Relaxed surfaces of AuIn7Ga24O48 (P1)

Miller indices refer to the conventional cell with roughly a = 10.1 Å, b = 9.7 Å, c = 10.9 Å, alpha = 99.5°, beta = 74.2°, gamma = 68.3°. A slab's termination, or an adsorbate's site, needn't be the most stable one. Unless it was free, the lattice is the bulk crystal's, which may come from another functional.

A (11-1) slab (2 Au, 48 Ga, 14 In and 96 O atoms), relaxed in r2SCAN with the first 64 atoms held:
160
Lattice="11.0826 0 0 -0.9108 13.264 0 0 0 24.9657" pbc="T T F"
Ga 6.102 2.054 10.44
Ga 3.44 0.41 10.518
Ga 0.354 5.412 10.5
Ga 5.685 8.745 10.461
Ga 8.241 10.364 10.527
Ga -0.102 12.05 10.456
Ga 8.701 3.706 10.598
Ga 2.992 7.053 10.643
Ga 8.931 0.408 11.3
In 0.488 2.165 11.325
Ga 3.184 3.747 11.333
In 5.832 5.489 11.337
Ga 2.735 10.41 11.306
Au 5.405 12.043 11.345
O 3.389 12.25 11.346
O 6.981 0.694 11.363
O 9.447 2.24 11.406
O 1.281 4.113 11.424
O 3.751 5.596 11.446
Ga 8.483 7.101 11.369
O 6.578 7.473 11.424
In 0.059 8.842 11.376
O 9.03 8.956 11.384
O 0.857 10.812 11.411
O 10.939 0.031 11.47
O 5.231 3.341 11.471
O 10.523 6.716 11.479
O 4.794 10.087 11.486
O 2.674 1.738 11.58
O 7.953 5.097 11.583
O 2.256 8.484 11.591
O 7.425 11.736 11.558
O 8.992 0.24 13.434
O 3.281 3.554 13.375
O 8.578 6.898 13.413
O 2.817 10.245 13.436
O 0.693 1.938 13.489
O 9.888 4.513 13.485
O 6.026 5.292 13.534
O 1.797 6.455 13.48
O 0.255 8.626 13.534
Ga 2.742 1.578 13.646
O 7.5 3.046 13.601
In -0.303 6.417 13.645
O 4.21 7.898 13.602
O 7.076 9.689 13.63
O 9.467 11.173 13.621
O 1.276 13.002 13.614
O 4.642 1.195 13.655
In 5.413 3.153 13.665
Ga 8.034 4.91 13.656
Ga 2.302 8.277 13.678
In 4.975 9.848 13.742
In -0.831 13.116 13.681
Ga 7.573 11.552 13.82
O 5.649 11.858 13.902
Ga 2.526 4.983 14.326
Ga -0.221 3.269 14.438
Ga 8.286 1.633 14.465
Ga 5.107 6.588 14.524
Ga 7.837 8.252 14.458
Ga -0.672 9.89 14.545
Ga 2.054 11.591 14.48
Ga 4.665 13.214 14.633
O 6.957 1.11 7.179
O 5.009 9.824 7.249
O 7.548 11.407 7.201
O 3.017 12.477 7.171
O 2.682 1.491 7.308
O 9.356 2.567 7.345
O 7.981 4.799 7.316
O 2.197 8.098 7.325
O -0.742 13.183 7.319
In 4.823 1.148 7.448
O 5.469 3.22 7.354
O 1.139 4.367 7.401
O 3.563 5.857 7.373
O -0.285 6.548 7.407
O 6.446 7.666 7.369
O 8.871 9.16 7.372
O 0.652 10.97 7.355
In 10.097 4.539 7.542
In 4.315 7.837 7.514
In 9.634 11.157 7.481
Ga 7.415 2.942 7.593
Ga 6.947 9.562 7.568
Ga 1.176 12.889 7.574
Ga 1.654 6.245 7.676
Ga 4.026 11.18 8.083
Ga 6.77 12.879 8.059
Ga 10.285 1.227 8.233
Ga 1.922 2.898 8.236
Ga 7.222 6.222 8.24
Ga 1.444 9.536 8.234
Ga 4.519 4.524 8.259
Ga 9.829 7.865 8.297
O 5.262 12.26 8.81
O 8.984 0.321 9.245
O 0.534 2.103 9.191
O 5.839 5.441 9.196
O 0.074 8.775 9.228
O 3.232 3.675 9.336
O 8.545 6.972 9.342
O 2.81 10.315 9.262
O 7.393 2.967 9.519
O 6.883 9.71 9.478
O 1.184 12.94 9.5
O 4.727 1.264 9.555
O 1.642 6.348 9.585
O 4.312 7.869 9.649
O 9.608 11.177 9.614
O 10.08 4.502 9.668
O 1.079 4.286 15.136
O 6.476 7.437 15.404
O 0.685 10.777 15.413
O 6.927 0.895 15.459
O 9.644 2.356 15.48
O 3.826 5.671 15.457
O 9.15 8.993 15.526
O 3.358 12.306 15.559
O 2.659 1.727 15.687
O 8.02 4.995 15.712
O 2.221 8.318 15.735
O 5.364 3.26 15.836
O -0.414 6.595 15.776
O 7.584 11.647 15.835
O 4.948 9.822 15.919
O -0.827 13.199 15.869
Ga 0.922 7.412 16.746
Ga 1.425 0.842 16.765
Ga 3.987 2.457 16.77
Ga 6.718 4.133 16.755
Ga 9.36 5.768 16.769
Ga 3.54 9.076 16.844
Ga 6.261 10.764 16.83
Ga 8.916 12.408 16.883
Ga 9.607 2.449 17.375
Ga 3.799 5.737 17.355
Ga 9.136 9.044 17.425
Ga 3.354 12.396 17.446
In 6.445 7.443 17.517
In 0.694 10.76 17.535
In 6.931 0.845 17.559
O 4.787 1.034 17.675
O 0.48 2.196 17.697
O 7.705 2.847 17.679
O 3.181 3.887 17.713
Au 1.152 4.122 17.693
O 10.195 4.323 17.659
O 5.725 5.425 17.662
O 1.854 6.045 17.659
O 8.571 7.166 17.717
O 4.292 7.595 17.692
O -0.009 8.728 17.686
O 7.218 9.421 17.723
O 9.67 10.937 17.742
O 5.297 12.099 17.722
O 1.438 12.78 17.7
O 9.068 0.606 17.766
O 2.794 10.516 17.767
